Relaxed structures: Cmcm ScSi(111) on I4/mmm NbGa3(112)

3 cells of ScSi(111) on 3 of NbGa3(112), with [1-10] along [1-10]; the film is strained by +2.2% and −3.8% in the plane and +0.6% along its normal. The learned potential PET-MAD placed the film on the substrate, for up to three pairs of terminations. DFT then relaxed up to 6 Å on each side of the interface, with the rest of the substrate held and the rest of the film rigid, and the same atoms of each slab alone.

The interface (54 Ga, 18 Nb, 30 Sc and 30 Si atoms), relaxed in r2SCAN+rVV10:
132
Lattice="0 5.3442 0 -15.3025 0 0 0 0 38.4" pbc="T T F"
Ga -12.089 5.339 6.594
Ga -6.988 5.339 6.594
Ga -1.887 5.339 6.594
Ga -14.645 1.387 6.948
Ga -9.544 1.387 6.948
Ga -4.443 1.387 6.948
Ga -14.646 3.962 6.954
Ga -9.546 3.962 6.954
Ga -4.445 3.962 6.954
Nb -12.067 2.669 7.117
Nb -6.966 2.669 7.117
Nb -1.865 2.669 7.117
Ga -13.231 1.311 9.229
Ga -8.13 1.311 9.229
Ga -3.029 1.311 9.229
Ga -13.229 4.025 9.232
Ga -8.128 4.025 9.232
Ga -3.027 4.025 9.232
Ga -10.61 2.669 9.266
Ga -5.509 2.669 9.266
Ga -0.408 2.669 9.266
Nb -10.703 5.342 9.253
Nb -5.602 5.342 9.253
Nb -0.501 5.342 9.253
Ga -14.401 0 11.542
Ga -9.3 0 11.542
Ga -4.199 0 11.542
Ga -11.851 1.336 11.542
Ga -6.75 1.336 11.542
Ga -1.649 1.336 11.542
Nb -14.401 2.672 11.542
Nb -9.3 2.672 11.542
Nb -4.199 2.672 11.542
Ga -11.851 4.008 11.542
Ga -6.75 4.008 11.542
Ga -1.649 4.008 11.542
Nb -7.89 0.004 13.833
Nb -2.807 0.014 13.847
Ga -10.442 1.32 13.815
Ga -5.359 1.342 13.836
Ga -0.271 1.331 13.801
Ga -13.003 2.65 13.818
Ga -7.899 2.675 13.848
Ga -2.824 2.686 13.831
Ga -10.451 3.992 13.79
Ga -5.357 4.029 13.839
Ga -0.261 4.005 13.818
Nb -13.025 5.322 13.797
Ga -14.195 1.283 16.032
Ga -11.659 5.27 16.036
Ga -9.073 1.352 16.135
Ga -3.967 1.425 16.138
Nb -11.627 2.599 16.079
Nb -1.422 2.694 16.096
Ga -14.162 3.946 16.114
Ga -9.097 3.99 16.075
Ga -4 4.077 16.129
Ga -1.44 0.014 16.17
Ga -6.615 0.061 16.238
Nb -6.512 2.729 16.15
Nb -10.319 5.343 18.211
Ga -12.808 1.143 18.261
Nb -5.03 0.192 18.442
Ga -2.611 1.499 18.415
Ga -0.095 2.397 18.39
Ga -12.776 3.828 18.366
Ga -7.826 3.981 18.41
Ga -2.59 4.183 18.419
Ga -7.767 1.314 18.542
Nb -15.273 5.075 18.464
Ga -5.389 2.827 18.606
Ga -10.297 2.731 18.691
Si -11.324 1.279 20.46
Si -1.167 3.356 20.474
Si -6.323 4.624 20.54
Sc -14.062 1.952 20.691
Sc -3.867 3.268 20.804
Sc -8.949 5.19 20.783
Sc -1.809 0.622 21.11
Sc -6.885 2.106 21.237
Sc -11.913 4.111 21.207
Si -4.524 0.688 21.297
Si -14.669 4.69 21.293
Si -9.568 2.589 21.505
Si -13.846 2.976 23.119
Si -3.647 4.646 23.114
Si -8.771 1.078 23.186
Sc -11.502 1.502 23.231
Sc -1.229 3.322 23.202
Sc -6.368 4.988 23.259
Sc -14.522 0.406 23.849
Sc -4.321 2.079 23.829
Sc -9.426 3.881 23.888
Si -1.918 0.74 23.967
Si -7.032 2.468 24.012
Si -12.121 4.315 24.017
Si -6.224 0.965 25.706
Si -11.325 2.746 25.706
Si -1.123 4.528 25.706
Sc -8.959 1.314 25.86
Sc -14.06 3.095 25.86
Sc -3.858 4.877 25.86
Sc -11.976 0.208 26.471
Sc -1.775 1.989 26.471
Sc -6.876 3.771 26.471
Si -14.711 0.558 26.625
Si -4.51 2.34 26.625
Si -9.611 4.121 26.625
Si -3.73 0.8 28.298
Si -8.831 2.581 28.298
Si -13.931 4.363 28.298
Sc -6.442 1.164 28.471
Sc -11.543 2.945 28.471
Sc -1.341 4.727 28.471
Sc -9.491 0.046 29.075
Sc -14.592 1.827 29.075
Sc -4.39 3.608 29.075
Si -12.203 0.379 29.196
Si -2.002 2.161 29.196
Si -7.103 3.942 29.196
Si -1.203 0.702 31.013
Sc -3.958 0.991 31.027
Si -6.304 2.483 31.013
Sc -9.059 2.773 31.027
Si -11.405 4.265 31.013
Sc -14.16 4.554 31.027
Sc -12.054 1.629 31.581
Sc -1.852 3.41 31.581
Sc -6.953 5.192 31.581
Si -9.612 0.19 31.892
Si -14.713 1.972 31.892
Si -4.511 3.753 31.892

The strained slab of Cmcm ScSi(111) alone (30 Sc and 30 Si atoms), relaxed in r2SCAN+rVV10:
60
Lattice="0 5.3442 0 -15.3025 0 0 0 0 25.6" pbc="T T F"
Si -11.366 1.344 7.061
Si -1.164 3.125 7.061
Si -6.265 4.906 7.061
Sc -14.034 1.697 7.357
Sc -3.832 3.479 7.357
Sc -8.933 5.26 7.357
Sc -1.723 0.532 7.927
Si -4.465 0.832 7.907
Sc -6.824 2.313 7.927
Si -9.566 2.613 7.907
Sc -11.925 4.095 7.927
Si -14.667 4.395 7.907
Si -8.77 1.131 9.757
Si -13.87 2.912 9.757
Si -3.669 4.694 9.757
Sc -11.472 1.483 9.871
Sc -1.271 3.264 9.871
Sc -6.372 5.046 9.871
Sc -14.534 0.343 10.477
Sc -4.332 2.124 10.477
Sc -9.433 3.906 10.477
Si -1.934 0.726 10.65
Si -7.035 2.508 10.65
Si -12.136 4.289 10.65
Si -6.239 0.964 12.341
Si -11.34 2.745 12.341
Si -1.138 4.527 12.341
Sc -8.974 1.313 12.496
Sc -14.075 3.094 12.496
Sc -3.874 4.875 12.496
Sc -11.992 0.207 13.106
Sc -1.79 1.988 13.106
Sc -6.891 3.769 13.106
Si -14.726 0.557 13.26
Si -4.525 2.338 13.26
Si -9.626 4.12 13.26
Si -3.745 0.799 14.933
Si -8.846 2.58 14.933
Si -13.946 4.362 14.933
Sc -6.457 1.163 15.106
Sc -11.558 2.944 15.106
Sc -1.356 4.725 15.106
Sc -9.506 0.044 15.71
Sc -14.607 1.826 15.71
Sc -4.405 3.607 15.71
Si -12.218 0.378 15.831
Si -2.017 2.159 15.831
Si -7.118 3.941 15.831
Si -1.218 0.701 17.648
Si -6.319 2.482 17.648
Si -11.42 4.264 17.648
Sc -3.973 0.99 17.663
Sc -9.074 2.771 17.663
Sc -14.175 4.553 17.663
Sc -12.069 1.628 18.216
Sc -1.867 3.409 18.216
Sc -6.968 5.191 18.216
Si -9.627 0.189 18.527
Si -14.728 1.97 18.527
Si -4.527 3.752 18.527
